Relaxed crystal structures

RbFeCr2O8 (C2/m), relaxed in r2SCAN:
{"group": "C2/m", "cell": {"a": 8.684, "b": 5.487, "c": 8.035, "beta": 95.68}, "sites": [["Rb", "2a", 0, 0, 0], ["Fe", "2c", 0, 0, 0.5], ["Cr", "4i", 0.375, 0, 0.6985], ["O", "4i", 0.2253, 0, 0.5571], ["O", "4i", 0.3221, 0, 0.8835], ["O", "8j", 0.0199, 0.2513, 0.3259]]}

RbCuCr2O8 (C2/m), relaxed in r2SCAN:
{"group": "C2/m", "cell": {"a": 8.395, "b": 5.44, "c": 8.011, "beta": 97.26}, "sites": [["Rb", "2a", 0, 0, 0], ["Cu", "2c", 0, 0, 0.5], ["Cr", "4i", 0.3831, 0, 0.6903], ["O", "4i", 0.2323, 0, 0.5391], ["O", "4i", 0.3241, 0, 0.8726], ["O", "8j", 0.0051, 0.2497, 0.3249]]}

RbCr2RuO8 (C2/m), relaxed in r2SCAN:
{"group": "C2/m", "cell": {"a": 8.634, "b": 5.495, "c": 8.034, "beta": 95.65}, "sites": [["Rb", "2a", 0, 0, 0], ["Ru", "2c", 0, 0, 0.5], ["Cr", "4i", 0.3751, 0, 0.6965], ["O", "4i", 0.227, 0, 0.5522], ["O", "4i", 0.3218, 0, 0.8814], ["O", "8j", 0.0151, 0.2488, 0.3264]]}

RbCr2MoO8 (P3m1), relaxed in r2SCAN:
{"group": "P3m1", "cell": {"a": 5.532, "c": 7.518}, "sites": [["Rb", "1a", 0, 0, 0.49], ["Cr", "1a", 0, 0, 0.0058], ["Cr", "1b", "1/3", "2/3", 0.2217], ["Mo", "1c", "2/3", "1/3", 0.7736], ["O", "1b", "1/3", "2/3", 0.4346], ["O", "1c", "2/3", "1/3", 0.5445], ["O", "3d", 0.1685, 0.8315, 0.1531], ["O", "3d", 0.8418, 0.1582, 0.8483]]}

BaMnCr2O8 (C2/m), relaxed in r2SCAN:
{"group": "C2/m", "cell": {"a": 8.476, "b": 5.55, "c": 7.724, "beta": 95.77}, "sites": [["Ba", "2a", 0, 0, 0], ["Mn", "2c", 0, 0, 0.5], ["Cr", "4i", 0.3792, 0, 0.7126], ["O", "4i", 0.2362, 0, 0.5549], ["O", "4i", 0.3124, 0, 0.905], ["O", "8j", 0.0125, 0.2526, 0.3036]]}

NaFeCr2O8 (C2/m), relaxed in r2SCAN:
{"group": "C2/m", "cell": {"a": 8.492, "b": 5.506, "c": 6.819, "beta": 90.43}, "sites": [["Na", "2a", 0, 0, 0], ["Fe", "2c", 0, 0, 0.5], ["Cr", "4i", 0.3612, 0, 0.729], ["O", "4i", 0.228, 0, 0.5539], ["O", "4i", 0.2793, 0, 0.9376], ["O", "8j", 0.0284, 0.2496, 0.292]]}

NaCoCr2O8 (C2/m), relaxed in r2SCAN:
{"group": "C2/m", "cell": {"a": 8.225, "b": 5.359, "c": 6.761, "beta": 91.66}, "sites": [["Na", "2a", 0, 0, 0], ["Co", "2c", 0, 0, 0.5], ["Cr", "4i", 0.364, 0, 0.7174], ["O", "4i", 0.2227, 0, 0.5424], ["O", "4i", 0.2882, 0, 0.9305], ["O", "8j", 0.0201, 0.2422, 0.3008]]}

LiFeCr2O8 (P-4), relaxed in r2SCAN:
{"group": "P-4", "cell": {"a": 5.414, "c": 8.164}, "sites": [["Fe", "1a", 0, 0, 0], ["Li", "1d", 0.5, 0.5, 0.5], ["Cr", "2g", 0, 0.5, 0.2474], ["O", "4h", 0.0952, 0.2641, 0.1276], ["O", "4h", 0.2254, 0.587, 0.3591]]}

LiFeCr2O8 (P-4), relaxed in r2SCAN+U:
{"group": "P-4", "cell": {"a": 5.405, "c": 8.162}, "sites": [["Fe", "1a", 0, 0, 0], ["Li", "1d", 0.5, 0.5, 0.5], ["Cr", "2g", 0, 0.5, 0.2483], ["O", "4h", 0.0991, 0.2656, 0.1285], ["O", "4h", 0.2246, 0.5902, 0.36]]}

LiFeCr2O8 (P-4), relaxed in PBE0:
{"group": "P-4", "cell": {"a": 5.62, "c": 8.147}, "sites": [["Fe", "1a", 0, 0, 0], ["Li", "1d", 0.5, 0.5, 0.5], ["Cr", "2g", 0, 0.5, 0.2479], ["O", "4h", 0.0566, 0.2641, 0.1289], ["O", "4h", 0.2239, 0.5504, 0.3592]]}
